Relaxed surfaces of Hf4Si5Se (Cmcm)

Miller indices refer to the conventional cell with roughly a = 3.7 Å, b = 50.7 Å, c = 3.7 Å. A slab's termination, or an adsorbate's site, needn't be the most stable one. Unless it was free, the lattice is the bulk crystal's, which may come from another functional.

A (010) slab (8 Hf, 2 Se and 10 Si atoms), relaxed in r2SCAN:
20
Lattice="3.6611 0 0 0 3.6689 0 0 0 38.3675" pbc="T T F"
Se 0.915 0 7.376
Hf 2.746 1.834 8.496
Si 2.746 0 10.589
Si 0.915 1.834 10.584
Hf 0.915 0 12.706
Si 2.746 1.834 13.488
Si 0.915 1.834 15.033
Hf 2.746 0 15.694
Hf 0.915 1.834 17.745
Si 2.746 0 18.406
Si 0.915 0 19.962
Hf 2.746 1.834 20.622
Hf 0.915 0 22.673
Si 2.746 1.834 23.334
Si 0.915 1.834 24.88
Hf 2.746 0 25.662
Si 0.915 0 27.778
Si 2.746 1.834 27.783
Hf 0.915 1.834 29.872
Se 2.746 0 30.992

A (171) slab (40 Hf, 10 Se and 50 Si atoms), relaxed in r2SCAN:
100
Lattice="5.1831 0 0 -1.2764 26.9619 0 0 0 26.3305" pbc="T T F"
Si 3.24 23.259 7.374
Si 0.609 1.404 7.703
Se 1.956 12.9 7.781
Hf 0.699 23.811 7.848
Hf 4.545 12.021 8.008
Si -0.591 21.396 8.031
Si 1.93 6.434 8.135
Hf 3.252 1.94 8.17
Si 0.665 9.592 8.183
Si 3.226 9.595 8.214
Hf 2.001 20.696 8.177
Si 0.686 26.454 8.278
Hf 3.277 25.808 8.418
Se -0.631 14.867 8.537
Si 0.704 18.211 8.496
Si 3.263 18.2 8.549
Si 3.281 4.572 8.659
Hf 4.52 7.164 8.658
Hf 0.687 3.921 8.81
Hf 1.963 15.751 9.062
Si 0.651 22.347 10.009
Hf 1.946 11.155 10.114
Hf 3.261 23.006 10.174
Si 3.206 0.444 10.308
Hf -0.617 19.818 10.446
Hf 0.631 1.108 10.499
Si 0.63 8.726 10.543
Si 3.254 8.732 10.549
Se 4.539 12.136 10.542
Si 4.496 5.474 10.679
Si 1.974 20.496 10.754
Hf 0.672 24.956 10.822
Si 0.684 17.381 10.909
Si 3.251 17.374 10.909
Hf 1.929 6.276 10.976
Se 1.953 13.991 11.06
Si 3.263 25.554 11.059
Hf 3.232 3.049 11.18
Si 0.646 3.666 11.436
Hf -0.635 14.938 11.396
Hf 4.534 10.261 12.534
Si 3.262 21.547 12.466
Hf 0.673 22.16 12.67
Se 1.943 11.221 12.821
Si -0.633 26.598 12.791
Hf 1.948 18.925 12.908
Hf 3.237 0.248 13.003
Si 0.65 7.841 12.972
Si 3.219 7.832 12.962
Si 1.94 4.694 13.168
Si -0.642 19.652 13.163
Hf 3.245 24.099 13.327
Hf 4.534 5.421 13.422
Si 0.648 16.505 13.358
Si 3.262 16.514 13.369
Se 4.539 13.126 13.51
Si 0.656 24.71 13.539
Hf 0.626 2.186 13.66
Hf 1.947 14.085 13.796
Si 3.219 2.799 13.865
Hf 1.934 9.408 14.934
Si 0.652 20.681 14.895
Hf 3.25 21.298 15.151
Se 4.528 10.355 15.271
Si 1.942 25.754 15.272
Si 0.615 6.965 15.421
Si 3.231 6.972 15.421
Hf -0.63 18.07 15.355
Hf -0.65 26.352 15.508
Si 4.508 3.851 15.576
Si 1.985 18.873 15.652
Se 1.943 12.21 15.788
Si 0.669 15.621 15.787
Si 3.228 15.614 15.782
Hf 0.668 23.238 15.831
Hf 1.915 4.528 15.885
Si 3.276 23.902 16.023
Hf 3.22 1.341 16.156
Hf 4.536 13.191 16.216
Si 0.647 2 16.321
Hf 4.519 8.595 17.268
Hf 0.611 20.426 17.521
Hf 1.962 17.183 17.673
Si 3.2 19.775 17.671
Si 0.595 6.136 17.835
Si 3.219 6.146 17.781
Se 1.929 9.479 17.794
Hf 1.928 25.5 17.913
Si 0.634 14.754 18.147
Si 3.256 14.752 18.117
Si -0.664 24.855 18.052
Hf 4.481 3.65 18.153
Si -0.631 17.912 18.196
Hf 3.229 22.406 18.161
Si 1.89 2.95 18.3
Hf 1.937 12.326 18.323
Hf 0.599 0.536 18.482
Se 4.526 11.446 18.55
Si 0.689 22.942 18.628
Si 3.242 1.088 18.957

A (111) slab (32 Hf, 8 Se and 40 Si atoms), relaxed in r2SCAN:
80
Lattice="5.1831 0 0 1.2985 25.4234 0 0 0 24.9335" pbc="T T F"
Si 5.82 21.244 7.627
Si 3.202 24.591 7.725
Si 3.279 16.963 7.772
Si 5.879 16.987 7.778
Hf 3.266 21.916 7.919
Si 4.512 5.64 8.032
Hf 5.848 23.896 7.979
Hf 1.933 6.445 8.413
Se 1.95 11.642 8.354
Se 4.543 13.736 8.519
Si 1.987 19.549 8.683
Hf 4.542 10.856 8.795
Hf 1.956 14.748 8.805
Si 3.275 0.756 8.926
Hf 4.566 19.016 9.013
Si 0.688 4.003 9.059
Hf 0.68 1.274 9.265
Hf 3.274 3.459 9.366
Si 0.662 8.576 9.61
Si 3.233 8.57 9.617
Si 3.226 16.775 10.2
Si 5.842 16.775 10.211
Si 3.184 21.136 10.407
Hf 5.812 21.84 10.396
Hf 3.235 23.88 10.465
Si 5.803 24.557 10.509
Si 1.914 5.468 10.774
Hf 4.535 6.317 10.785
Hf 1.943 10.607 11.078
Se 4.532 11.619 11.207
Se 1.94 13.569 11.22
Hf 4.529 14.579 11.251
Hf 1.926 18.829 11.535
Si 4.531 19.597 11.612
Si 0.649 0.601 11.835
Hf 3.234 1.246 11.813
Hf 0.638 3.294 11.883
Si 3.248 3.936 11.966
Si 0.634 8.385 12.166
Si 3.245 8.396 12.165
Si 3.239 16.642 12.767
Si 5.812 16.631 12.768
Si 5.809 21.092 12.967
Hf 3.235 21.733 13.05
Hf 5.822 23.781 13.12
Si 3.225 24.426 13.098
Si 4.526 5.431 13.322
Hf 1.947 6.199 13.399
Hf 4.527 10.449 13.683
Se 1.934 11.458 13.713
Se 4.524 13.408 13.726
Hf 1.93 14.42 13.856
Hf 4.521 18.71 14.148
Si 1.959 19.559 14.159
Si 3.253 0.471 14.425
Hf 0.638 1.147 14.469
Hf 3.245 3.187 14.537
Si 0.69 3.891 14.527
Si 0.647 8.252 14.733
Si 3.215 8.253 14.723
Si 3.211 16.451 15.323
Si 5.824 16.457 15.317
Hf 5.783 21.568 15.567
Hf 3.193 23.754 15.668
Hf 4.49 6.012 15.92
Si 3.185 21.024 15.875
Si 5.782 24.271 16.008
Hf 1.918 10.28 16.129
Hf 4.515 14.171 16.138
Si 1.886 5.478 16.25
Se 4.514 11.291 16.415
Hf 1.94 18.582 16.52
Se 1.923 13.385 16.579
Si 4.545 19.387 16.901
Hf 3.208 1.131 16.955
Hf 0.607 3.111 17.014
Si 0.671 0.436 17.209
Si 3.177 8.04 17.155
Si 0.594 8.064 17.161
Si 3.236 3.784 17.306

A (151) slab (40 Hf, 10 Se and 50 Si atoms), relaxed in r2SCAN with the first 37 atoms held:
100
Lattice="5.1831 0 0 1.3096 26.204 0 0 0 27.7076" pbc="T T F"
Si 0.658 9.438 11.941
Si 3.249 9.434 11.94
Se 4.548 14.723 11.953
Hf 1.956 15.691 12.2
Si 0.652 1.232 12.522
Si 1.951 6.307 12.48
Si 5.846 22.348 12.561
Hf 3.244 1.872 12.685
Hf 4.542 7.07 12.674
Hf 3.255 22.981 12.723
Hf 0.652 3.863 13.193
Hf 4.548 19.775 13.242
Hf 5.846 24.973 13.231
Si 3.244 4.497 13.355
Si 1.956 20.537 13.436
Si 3.255 25.612 13.394
Hf 1.951 11.154 13.717
Se 4.542 12.122 13.964
Si 3.249 17.407 13.975
Si 5.841 17.411 13.976
Si 0.652 8.793 14.451
Si 3.244 8.797 14.452
Se 1.951 14.082 14.464
Hf 4.542 15.05 14.711
Si 3.238 0.592 15.033
Si 4.537 5.667 14.991
Si 3.249 21.707 15.072
Hf 0.647 1.231 15.196
Hf 1.945 6.429 15.185
Hf 5.841 22.341 15.234
Hf 3.238 3.223 15.705
Hf 3.249 24.332 15.742
Hf 1.951 19.134 15.753
Si 0.647 3.856 15.866
Si 4.542 19.897 15.947
Si 5.841 24.971 15.905
Hf 4.537 10.513 16.228
Si 0.594 2.573 7.315
Si 5.826 23.654 7.372
Hf 3.242 3.183 7.755
Hf 3.285 24.252 7.806
Si 1.969 0.72 8.032
Hf 4.559 0.087 8.215
Si 3.219 5.834 8.181
Si 1.998 21.848 8.18
Hf 0.669 5.084 8.272
Hf 4.59 21.132 8.385
Se 4.565 13.291 8.77
Si 3.3 18.658 8.945
Si 5.854 18.651 8.995
Hf 1.976 12.435 9.078
Se 1.97 15.326 9.339
Si 0.652 10.046 9.534
Si 3.297 10.048 9.495
Si 4.577 7.046 9.734
Hf 4.56 16.255 9.766
Si 3.211 1.833 9.988
Hf 0.64 2.515 10.14
Si 3.242 22.952 10.065
Hf 1.979 7.662 10.161
Hf 5.85 23.631 10.179
Hf 3.227 4.495 10.662
Hf 1.974 20.453 10.715
Hf 3.268 25.626 10.678
Si 4.549 0.047 10.865
Si 0.609 5.169 10.868
Si 4.56 21.159 10.958
Hf 4.552 11.803 11.272
Si 3.273 18.06 11.429
Si 5.85 18.054 11.428
Se 1.958 12.825 11.584
Se 1.946 11.5 16.463
Si 3.251 16.768 16.488
Si 5.82 16.762 16.483
Se 4.538 13.374 16.841
Si 0.654 8.166 16.976
Si 3.226 8.154 16.975
Hf 1.945 14.395 17.156
Si 1.979 4.956 17.446
Hf 3.197 0.502 17.676
Hf 4.539 5.752 17.678
Hf 3.198 21.668 17.693
Si 5.784 21.032 17.86
Si 1.916 26.121 17.855
Hf 0.616 2.621 18.194
Hf 4.543 18.503 18.191
Hf 5.808 23.69 18.165
Si 3.203 3.051 18.642
Hf 1.937 9.973 18.643
Si 1.952 19.255 18.616
Si 3.268 24.257 18.572
Si 3.218 16.146 18.924
Si 5.848 16.143 18.893
Se 4.529 10.877 19.083
Hf 4.529 13.755 19.349
Si 0.651 7.589 19.397
Si 3.214 7.589 19.422
Se 1.937 12.898 19.654
Hf 1.958 5.198 19.976
Si 4.559 4.318 20.098

A (151) slab (40 Hf, 10 Se and 50 Si atoms), relaxed in r2SCAN with the first 38 atoms held:
100
Lattice="5.1831 0 0 1.3096 26.204 0 0 0 27.2751" pbc="T T F"
Se 1.967 14.044 11.495
Si 3.266 19.333 11.507
Si 5.857 19.329 11.506
Si 0.669 10.719 11.984
Si 3.26 10.715 11.983
Se 4.559 16.004 11.995
Hf 1.967 16.972 12.242
Si 1.962 7.589 12.522
Si 0.663 2.514 12.564
Si 5.857 23.629 12.603
Hf 3.255 3.153 12.728
Hf 4.553 8.351 12.717
Hf 3.266 24.263 12.765
Hf 0.663 5.145 13.236
Hf 4.548 0.05 13.273
Hf 4.559 21.056 13.284
Si 1.956 0.69 13.436
Si 3.255 5.778 13.397
Si 1.967 21.819 13.479
Hf 1.962 12.436 13.759
Se 4.553 13.403 14.006
Si 3.26 18.688 14.017
Si 5.852 18.692 14.018
Si 0.663 10.075 14.494
Si 3.255 10.079 14.495
Se 1.962 15.364 14.506
Hf 4.553 16.331 14.753
Si 4.548 6.948 15.033
Si 3.249 1.873 15.076
Si 3.26 22.989 15.114
Hf 0.658 2.513 15.239
Hf 1.956 7.711 15.228
Hf 5.852 23.622 15.276
Hf 3.249 4.504 15.747
Hf 1.962 20.415 15.795
Hf 3.26 25.613 15.784
Si 4.542 0.049 15.947
Si 0.658 5.138 15.909
Si 0.624 3.824 7.343
Si 1.936 8.868 7.371
Si 5.837 24.914 7.411
Hf 3.265 4.404 7.766
Hf 3.298 25.505 7.845
Hf 4.54 9.544 7.882
Si 3.293 7.05 8.042
Si 1.979 1.972 8.059
Si 2.006 23.109 8.225
Hf 4.569 1.339 8.254
Hf 0.696 6.418 8.251
Hf 4.6 22.402 8.431
Se 4.558 14.624 8.76
Hf 1.966 13.751 9.009
Si 3.306 19.937 9.004
Si 5.855 19.928 9.059
Se 1.967 16.633 9.363
Si 0.659 11.374 9.454
Si 3.276 11.376 9.465
Hf 4.559 17.547 9.811
Si 3.225 3.096 10.02
Si 4.524 8.129 10.01
Si 3.25 24.222 10.109
Hf 0.653 3.777 10.155
Hf 1.959 8.955 10.205
Hf 5.859 24.902 10.22
Hf 1.967 0.694 10.716
Hf 3.254 5.766 10.686
Hf 1.982 21.728 10.768
Si 4.559 1.319 10.909
Si 0.676 6.39 10.891
Si 4.57 22.433 11.004
Hf 4.56 13.089 11.28
Si 4.582 21.246 16.022
Hf 4.546 11.827 16.287
Se 1.954 12.786 16.518
Si 5.832 18.047 16.526
Si 3.266 18.054 16.532
Se 4.547 14.664 16.885
Si 0.652 9.447 16.978
Si 3.233 9.446 16.964
Hf 1.955 15.682 17.203
Hf 3.205 1.834 17.715
Hf 4.49 7.015 17.691
Hf 3.21 22.968 17.743
Si 1.89 6.308 17.839
Si 0.613 1.209 17.889
Si 5.8 22.338 17.937
Hf 0.616 3.874 18.155
Hf 4.559 19.794 18.23
Hf 5.819 24.99 18.217
Si 3.245 4.459 18.56
Si 3.281 25.56 18.616
Hf 1.939 11.208 18.686
Si 1.969 20.547 18.659
Si 5.859 17.43 18.939
Si 3.23 17.434 18.967
Se 4.535 12.152 19.132
Si 0.616 8.806 19.312
Si 3.211 8.823 19.311
Hf 4.539 15.04 19.394
Se 1.945 14.178 19.691

A (131) slab (32 Hf, 8 Se and 40 Si atoms), relaxed in r2SCAN:
80
Lattice="5.1831 0 0 -1.2875 25.6862 0 0 0 24.8075" pbc="T T F"
Si 1.934 6.864 7.359
Si 0.628 1.86 7.831
Hf 4.538 7.594 7.816
Si 0.712 18.112 8.119
Si 3.304 18.136 8.134
Hf 3.269 2.462 8.206
Si 3.291 5.136 8.235
Se -0.624 12.744 8.233
Si 3.242 22.481 8.414
Hf 0.692 4.529 8.479
Hf 1.968 11.925 8.604
Se 1.97 14.816 8.581
Si 1.975 0.084 8.759
Hf 0.686 23.091 8.78
Hf -0.616 15.805 8.953
Hf 3.281 25.169 9.005
Si 0.655 9.576 9.219
Si 3.269 9.581 9.215
Si -0.592 20.692 9.304
Hf 1.991 20.058 9.551
Si 4.524 6.389 10.085
Hf 1.956 7.224 10.171
Si 0.656 17.707 10.516
Si 3.267 17.707 10.531
Si 3.218 1.387 10.593
Hf 0.644 2.066 10.641
Hf 4.55 11.466 10.857
Hf 3.242 4.098 10.966
Si 0.667 4.725 11.115
Se 1.957 12.461 11.076
Si 0.618 22.036 11.153
Hf 3.244 22.731 11.206
Se -0.633 14.408 11.252
Hf 1.958 15.412 11.373
Hf 0.666 24.757 11.519
Si 0.665 9.16 11.742
Si 3.241 9.15 11.74
Si 3.26 25.394 11.658
Hf -0.647 19.624 12.044
Si 1.957 20.382 12.206
Si 1.949 6.089 12.601
Hf 4.554 6.846 12.763
Si 0.647 1.077 13.149
Si 0.666 17.321 13.068
Si 3.242 17.311 13.066
Hf 3.241 1.714 13.288
Hf 1.948 11.059 13.434
Hf 0.663 3.74 13.601
Se 4.54 12.063 13.556
Si 3.289 4.434 13.654
Se 1.95 14.01 13.732
Si 3.239 21.746 13.692
Hf 0.665 22.373 13.841
Hf -0.644 15.005 13.95
Hf 3.263 24.404 14.167
Si 0.689 25.083 14.215
Si 0.639 8.764 14.276
Si 3.25 8.764 14.292
Hf 1.95 19.246 14.636
Si -0.617 20.081 14.722
Hf 1.915 6.413 15.256
Si 4.498 5.778 15.504
Si 0.638 16.889 15.593
Si 3.252 16.895 15.589
Hf 0.625 1.302 15.802
Hf 4.523 10.666 15.855
Si 3.219 0.7 16.049
Hf 3.22 3.379 16.027
Se 1.936 11.654 16.227
Hf 1.939 14.546 16.204
Hf 3.215 21.942 16.328
Si 0.664 3.99 16.394
Se -0.652 13.726 16.574
Si 0.616 21.335 16.572
Hf 0.638 24.009 16.601
Si 0.603 8.335 16.674
Si 3.194 8.359 16.689
Hf -0.631 18.877 16.991
Si 3.278 24.611 16.976
Si 1.973 19.606 17.449

A (041) slab (24 Hf, 6 Se and 30 Si atoms), relaxed in r2SCAN:
60
Lattice="3.6689 0 0 -1.8344 26.4251 0 0 0 26.9436" pbc="T T F"
Si 0 4.545 7.59
Hf 1.834 2.73 8.323
Si 0 8.254 8.676
Se 0 13.228 8.747
Si 0 26.319 8.722
Hf 1.834 6.018 9.143
Hf 1.834 24.366 9.466
Si 0 16.91 9.621
Si 0 3.83 9.819
Hf 0 10.633 9.939
Si 1.834 21.552 9.935
Hf 1.834 14.68 10.196
Si 1.834 8.55 10.312
Hf 0 1.14 10.398
Hf 0 19.427 10.717
Si 0 25.47 10.973
Si 0 5.826 11.142
Si 1.834 17.336 11.203
Se 1.834 12.015 11.297
Hf 0 22.825 11.621
Hf 1.834 3.648 11.719
Si 0 9.039 12.202
Se 0 14.402 12.25
Si 1.834 20.759 12.167
Si 1.834 1.012 12.379
Hf 1.834 6.992 12.758
Hf 1.834 25.304 12.922
Si 0 17.927 13.038
Si 0 4.776 13.336
Hf 0 11.553 13.288
Si 1.834 22.664 13.608
Hf 1.834 15.887 13.655
Si 1.834 9.512 13.906
Hf 0 2.136 14.021
Hf 0 20.448 14.185
Si 1.834 0.002 14.565
Se 1.834 13.038 14.694
Si 1.834 18.4 14.742
Si 0 6.681 14.777
Hf 0 23.792 15.225
Hf 1.834 4.615 15.323
Se 0 15.425 15.647
Si 0 10.103 15.741
Si 1.834 21.614 15.802
Si 1.834 1.97 15.971
Hf 1.834 8.013 16.227
Hf 1.834 26.299 16.546
Si 0 18.89 16.631
Hf 0 12.76 16.748
Si 0 5.888 17.009
Hf 1.834 16.807 17.005
Si 1.834 23.609 17.125
Si 1.834 10.53 17.323
Hf 0 3.073 17.478
Hf 0 21.421 17.8
Si 1.834 1.12 18.221
Se 1.834 14.212 18.196
Si 1.834 19.185 18.268
Hf 0 24.709 18.62
Si 1.834 22.895 19.354

A (111) slab (32 Hf, 8 Se and 40 Si atoms), relaxed in r2SCAN:
80
Lattice="5.1831 0 0 1.2985 25.4234 0 0 0 25.7722" pbc="T T F"
Si 0.674 8.655 7.748
Si 3.231 8.615 7.75
Si 5.791 21.265 8.025
Si 3.19 24.632 8.138
Hf 3.255 21.971 8.33
Hf 5.836 23.93 8.388
Si 4.517 5.693 8.458
Hf 1.929 6.476 8.774
Se 1.934 11.753 8.831
Se 4.533 13.825 8.893
Hf 4.525 10.722 9.014
Si 1.98 19.686 9.173
Si 3.262 0.788 9.343
Hf 1.948 14.565 9.408
Si 0.676 4.038 9.514
Hf 4.564 19.053 9.48
Hf 0.673 1.296 9.7
Hf 3.264 3.485 9.796
Si 0.636 8.527 10.169
Si 3.226 8.528 10.18
Si 3.255 16.758 10.447
Si 5.827 16.757 10.473
Si 3.204 21.156 10.828
Hf 5.819 21.847 10.795
Hf 3.221 23.886 10.873
Si 5.792 24.571 10.924
Si 1.906 5.476 11.205
Hf 4.524 6.319 11.245
Hf 1.929 10.606 11.461
Se 4.523 11.6 11.546
Se 1.938 13.54 11.725
Hf 4.533 14.57 11.701
Hf 1.94 18.828 11.913
Si 4.535 19.594 12.02
Hf 3.234 1.248 12.243
Si 0.647 0.599 12.259
Hf 0.639 3.289 12.319
Si 3.239 3.942 12.399
Si 0.635 8.378 12.732
Si 3.219 8.396 12.736
Si 3.238 16.649 13.04
Si 5.837 16.631 13.036
Si 5.818 21.085 13.373
Hf 3.234 21.738 13.453
Hf 5.822 23.779 13.529
Si 3.226 24.428 13.513
Si 4.521 5.434 13.752
Hf 1.934 6.199 13.859
Se 1.936 11.487 14.047
Hf 4.524 10.457 14.071
Se 4.534 13.427 14.227
Hf 1.944 14.421 14.312
Hf 4.533 18.708 14.527
Si 1.968 19.552 14.567
Si 3.265 0.456 14.848
Hf 0.652 1.142 14.9
Si 0.67 3.872 14.945
Hf 3.238 3.18 14.977
Si 0.618 8.269 15.325
Si 3.23 8.27 15.299
Si 3.238 16.5 15.603
Si 5.831 16.499 15.592
Hf 5.792 21.543 15.976
Hf 3.2 23.731 16.073
Hf 4.493 5.974 16.292
Si 3.197 20.989 16.258
Hf 1.925 10.462 16.364
Si 5.794 24.239 16.429
Si 1.893 5.341 16.599
Hf 4.531 14.305 16.758
Se 4.523 11.202 16.879
Se 1.94 13.275 16.941
Hf 1.945 18.552 16.999
Si 4.54 19.335 17.314
Hf 3.221 1.097 17.384
Hf 0.618 3.057 17.442
Si 0.684 0.395 17.634
Si 3.266 3.762 17.748
Si 3.2 16.372 18.024
Si 5.825 16.412 18.022

A (151) slab (40 Hf, 10 Se and 50 Si atoms), relaxed in r2SCAN:
100
Lattice="5.1831 0 0 1.3096 26.204 0 0 0 27.0797" pbc="T T F"
Se 1.957 15.791 7.394
Si 0.645 9.875 7.766
Si 3.244 9.901 7.76
Si 3.198 1.941 7.882
Si 4.535 7.064 7.895
Si 3.229 23.042 7.942
Hf 4.554 16.385 8.05
Hf 0.664 2.524 8.309
Hf 1.956 7.629 8.392
Hf 5.874 23.631 8.373
Si 4.565 0.088 8.596
Si 0.676 5.174 8.631
Si 4.586 21.243 8.749
Hf 3.267 4.533 8.792
Hf 3.279 25.654 8.786
Hf 1.997 20.557 8.931
Hf 4.53 11.656 9.407
Se 1.938 12.669 9.439
Si 3.243 18.144 9.542
Si 5.867 18.157 9.505
Se 4.542 14.639 9.909
Si 0.65 9.355 10.149
Si 3.24 9.356 10.149
Hf 1.955 15.694 10.246
Si 0.623 1.185 10.549
Si 1.919 6.194 10.57
Si 5.826 22.341 10.642
Hf 3.233 1.853 10.694
Hf 4.534 6.997 10.777
Hf 3.255 23.007 10.758
Hf 0.655 3.831 11.228
Hf 4.566 19.853 11.313
Hf 5.849 24.998 11.252
Si 3.251 4.454 11.433
Si 3.258 25.611 11.444
Si 1.971 20.575 11.531
Hf 1.945 11.17 11.832
Si 3.257 17.438 11.998
Si 5.846 17.448 11.998
Se 4.536 12.116 12.072
Se 1.95 14.067 12.485
Si 0.638 8.743 12.61
Si 3.246 8.756 12.618
Hf 4.548 15.049 12.733
Si 3.24 0.583 13.093
Si 4.538 5.627 13.072
Si 3.254 21.754 13.161
Hf 0.655 1.208 13.258
Hf 1.95 6.384 13.277
Hf 5.851 22.38 13.309
Hf 3.227 3.183 13.77
Hf 1.946 19.18 13.803
Hf 3.241 24.355 13.821
Si 0.641 3.809 13.919
Si 4.541 19.936 14.008
Si 5.839 24.981 13.987
Hf 4.53 10.515 14.347
Si 3.257 16.82 14.47
Si 5.832 16.807 14.462
Se 1.946 11.496 14.594
Se 4.543 13.447 15.007
Si 0.639 8.125 15.082
Si 3.232 8.116 15.082
Hf 1.951 14.393 15.248
Si 1.924 4.988 15.548
Si 5.828 21.109 15.647
Si 1.947 26.156 15.636
Hf 3.229 0.565 15.828
Hf 4.513 5.711 15.767
Hf 3.241 21.732 15.851
Hf 0.641 2.556 16.322
Hf 4.544 18.566 16.303
Si 3.252 3.222 16.438
Hf 5.846 23.71 16.385
Si 1.977 19.369 16.509
Si 3.272 24.379 16.531
Hf 1.941 9.869 16.833
Si 3.246 16.209 16.931
Si 5.839 16.207 16.931
Se 4.536 10.925 17.171
Si 0.652 7.419 17.538
Si 3.212 7.407 17.575
Se 1.958 12.894 17.641
Hf 4.548 13.907 17.673
Hf 1.898 5.006 18.149
Si 4.493 4.321 18.331
Hf 5.812 21.03 18.287
Hf 1.926 26.114 18.294
Si 3.219 20.39 18.449
Si 4.514 25.475 18.484
Hf 3.205 1.932 18.707
Hf 1.94 17.935 18.688
Hf 3.232 23.039 18.771
Hf 4.525 9.178 19.03
Si 0.667 2.521 19.137
Si 4.544 18.5 19.184
Si 5.881 23.623 19.197
Si 3.251 15.688 19.314
Si 5.834 15.662 19.319
Se 1.938 9.772 19.686

A (061) slab (32 Hf, 8 Se and 40 Si atoms), relaxed in r2SCAN:
80
Lattice="3.6689 0 0 -1.8344 27.6641 0 0 0 31.273" pbc="T T F"
Si 0 3.82 7.518
Si 0 7.627 8.143
Hf 1.834 2.129 8.516
Hf 1.834 5.48 8.855
Hf 0 10.052 9.207
Si 0 27.078 9.313
Si 1.834 8.115 9.728
Si 0 3.448 9.831
Se 1.834 11.819 9.989
Hf 1.834 25.268 10.359
Hf 0 0.89 10.799
Si 0 5.624 10.85
Se 0 14.583 10.971
Si 1.834 22.598 11.257
Si 0 8.944 11.558
Si 0 18.106 11.572
Hf 1.834 3.56 11.748
Si 0 26.587 11.671
Hf 0 11.711 12.191
Hf 1.834 7 12.321
Hf 1.834 15.968 12.322
Hf 0 20.664 12.349
Hf 0 24.095 12.727
Si 1.834 1.058 12.774
Si 1.834 9.724 13.105
Si 1.834 18.671 13.11
Si 0 4.903 13.166
Se 1.834 13.304 13.49
Si 1.834 22.145 13.593
Hf 1.834 26.713 13.636
Hf 0 2.398 14.233
Si 0 7.031 14.295
Se 0 15.842 14.407
Si 1.834 24.237 14.702
Si 0 10.457 14.776
Si 0 19.422 14.84
Si 1.834 0.387 15.085
Hf 1.834 5.01 15.116
Hf 1.834 8.496 15.638
Hf 0 13.105 15.565
Hf 0 22.075 15.635
Hf 1.834 17.466 15.708
Si 1.834 2.52 16.188
Hf 0 25.561 16.157
Si 1.834 11.149 16.433
Si 1.834 20.114 16.497
Si 0 6.334 16.571
Se 1.834 14.729 16.866
Hf 0 0.509 17.04
Si 1.834 23.541 16.978
Hf 0 3.858 17.637
Si 0 8.427 17.68
Se 0 17.267 17.783
Si 1.834 25.668 18.107
Si 0 11.9 18.163
Si 0 20.847 18.168
Si 1.834 1.849 18.499
Hf 1.834 6.476 18.546
Hf 1.834 9.907 18.924
Hf 0 14.603 18.951
Hf 0 23.571 18.952
Hf 1.834 18.861 19.082
Hf 0 27.012 19.525
Si 1.834 3.985 19.602
Si 1.834 12.465 19.701
Si 1.834 21.628 19.715
Si 0 7.973 20.016
Se 1.834 15.988 20.302
Si 1.834 24.947 20.423
Hf 0 2.017 20.474
Hf 0 5.303 20.914
Se 0 18.753 21.284
Si 1.834 27.123 21.442
Si 0 22.456 21.545
Si 1.834 3.494 21.96
Hf 1.834 20.519 22.066
Hf 0 25.091 22.418
Hf 1.834 0.778 22.757
Si 1.834 22.944 23.13
Si 1.834 26.752 23.755

A (021) slab (24 Hf, 6 Se and 30 Si atoms), relaxed in r2SCAN with the first 26 atoms held:
60
Lattice="3.6689 0 0 -1.8344 25.653 0 0 0 26.5088" pbc="T T F"
Si 0 8.887 11.124
Si 1.834 21.681 11.128
Hf 1.834 6.796 11.425
Hf 0 19.38 11.46
Si 0 4.494 11.757
Si 1.834 17.289 11.762
Hf 0 1.813 12.144
Se 0 14.219 12.204
Si 0 25.277 12.459
Hf 0 11.229 12.635
Hf 0 22.59 12.847
Si 1.834 9.144 12.936
Si 1.834 20.42 13.16
Si 0 6.278 13.349
Si 0 17.554 13.573
Hf 1.834 4.108 13.662
Hf 1.834 15.469 13.873
Si 1.834 1.421 14.05
Se 1.834 12.479 14.305
Hf 1.834 24.885 14.365
Si 0 9.409 14.747
Si 1.834 22.204 14.752
Hf 1.834 7.318 15.049
Hf 0 19.902 15.084
Si 0 5.017 15.381
Si 1.834 17.811 15.385
Si 0 8.535 7.617
Si 0 4.168 7.949
Hf 1.834 6.348 7.937
Se 0 13.63 8.527
Hf 0 1.356 8.599
Si 0 24.916 8.643
Hf 0 10.822 9.187
Si 1.834 8.698 9.278
Si 1.834 20.103 9.416
Hf 0 22.101 9.352
Si 0 5.746 9.729
Hf 1.834 3.591 9.978
Si 0 17.012 10.1
Hf 1.834 14.817 10.225
Si 1.834 0.898 10.405
Hf 1.834 24.404 10.661
Se 1.834 11.993 10.765
Se 0 14.705 15.744
Hf 0 2.294 15.848
Si 1.834 0.147 16.104
Hf 0 11.881 16.284
Si 1.834 9.686 16.409
Hf 0 23.107 16.531
Si 1.834 20.952 16.779
Si 0 6.595 17.093
Hf 1.834 4.597 17.156
Si 0 18 17.231
Hf 1.834 15.876 17.322
Si 1.834 1.782 17.866
Hf 1.834 25.342 17.91
Se 1.834 13.068 17.982
Hf 0 20.35 18.571
Si 1.834 22.53 18.56
Si 1.834 18.163 18.892
